Relaxed point defects in Si33C31 (Pm)

Each is one defect in a periodic cell, named by the atoms that it adds and removes. Nearby atoms may have rearranged, and its site needn't be the most stable one. Unless it was free, the lattice is the bulk crystal's, which may come from another functional.

One Si vacancy (C62Si65), relaxed in r2SCAN:
127
Lattice="0 6.1983 -10.185 0.0001 0 20.3699 10.737 -12.3966 10.185" pbc="T T T"
C 1.775 3.107 -5.735
Si 5.356 0.009 -5.091
Si 2.696 1.577 -5.078
C 2.702 1.579 -3.182
C 0.012 3.097 -3.167
Si 1.796 3.118 -2.55
C 1.894 0.009 -0.711
C 7.176 -3.107 -0.627
C 4.515 -1.55 -0.644
C 1.8 3.11 -0.635
Si 8.067 -4.659 0.016
Si 5.386 -3.102 -0.004
Si 2.733 -1.556 -0.037
Si 0.18 0.009 0.021
Si 2.733 1.573 -0.037
Si 0.004 3.073 0.013
C 7.989 -4.654 1.924
C 5.358 -3.09 1.906
C 2.716 -1.551 1.872
C 2.716 1.569 1.872
Si 1.786 0.009 2.351
Si 4.485 -1.535 2.532
Si 1.774 3.076 2.54
Si 7.112 -3.106 2.553
C 4.465 -1.536 4.443
C 1.728 0.009 4.361
C 1.775 3.109 4.45
C 9.806 -7.739 4.525
C 7.136 -6.19 4.462
C 4.472 -4.633 4.457
C 7.14 -3.089 4.468
Si 2.664 -1.534 5.041
Si 2.664 1.552 5.041
Si 10.73 -9.276 5.122
Si 8.019 -7.74 5.114
Si 10.712 -6.189 5.109
Si 8.019 -4.639 5.114
Si 5.358 -3.084 5.094
C 8.036 -7.743 7.013
C 5.37 -6.19 7.006
C 8.036 -4.637 7.013
C 5.373 -3.082 7.003
C 2.685 -1.538 6.962
C 0.002 0.009 7.017
C 2.686 1.556 6.962
C 0.012 3.119 7.018
Si 9.831 -7.766 7.615
Si 4.489 -4.633 7.635
Si 4.472 -1.537 7.623
Si 1.816 0.009 7.592
Si 1.796 3.098 7.634
Si 7.158 -6.19 7.651
Si 7.158 -3.082 7.652
C 9.834 -7.787 9.503
C 4.515 -4.631 9.541
C 4.478 -1.541 9.538
C 1.837 0.009 9.478
C 9.878 -10.878 9.589
C 7.179 -6.19 9.565
C 7.176 -3.074 9.558
C 1.8 3.105 9.55
Si 0.01 0.009 9.926
Si 8.062 -7.754 10.188
Si 5.392 -6.19 10.184
Si 8.062 -4.625 10.188
Si 5.386 -3.079 10.181
Si 2.692 -1.538 10.176
Si 2.692 1.556 10.176
Si 0.004 3.143 10.198
C 10.709 -9.495 12.12
C 7.999 -7.788 12.106
C 5.386 -6.19 12.095
Si 10.709 -6.189 12.101
C 7.999 -4.591 12.106
C 5.358 -3.09 12.091
C 2.715 -1.582 12.093
C 5.323 0.009 12.095
C 2.715 1.6 12.093
Si 7.173 -6.19 12.743
Si 4.485 -4.646 12.717
Si 7.112 -3.075 12.738
Si 4.475 -1.566 12.727
Si 1.774 3.14 12.725
Si 9.728 -11.061 12.825
Si 9.726 -8.008 12.826
Si 2.006 0.009 12.818
C 4.465 -4.645 14.628
C 4.472 -1.548 14.642
C 9.806 -10.838 14.71
C 9.814 -7.781 14.704
C 7.162 -6.19 14.658
C 7.14 -3.092 14.653
C 1.834 0.009 14.705
Si 10.73 -9.301 15.307
Si 8.036 -7.747 15.312
Si 5.363 -6.19 15.27
Si 8.036 -4.632 15.312
Si 5.358 -3.097 15.279
Si 2.696 -1.56 15.292
C 8.056 -7.734 17.219
C 5.371 -6.19 17.183
C 8.056 -4.645 17.219
C 5.373 -3.099 17.188
C 2.702 -1.562 17.188
C 0.019 0.009 17.177
Si 9.831 -10.812 17.8
Si 9.86 -7.72 17.838
Si 7.155 -6.19 17.84
Si 4.472 -4.643 17.808
Si 7.159 -3.099 17.837
Si 4.489 -1.548 17.82
Si 1.825 0.009 17.781
C 9.834 -10.791 19.688
C 7.157 -6.19 19.746
C 4.478 -4.64 19.723
C 9.878 -7.699 19.773
Si 8.067 -7.72 20.386
Si 5.362 -6.19 20.365
C 10.709 -9.083 22.305
C 7.989 -7.725 22.294
Si 7.093 -6.19 22.917
Si 4.475 -4.614 22.912
Si 9.726 -10.57 23.011
Si 9.728 -7.516 23.01
C 9.814 -10.796 24.889
Si 10.736 -12.388 25.441
Si 9.86 -10.857 28.023
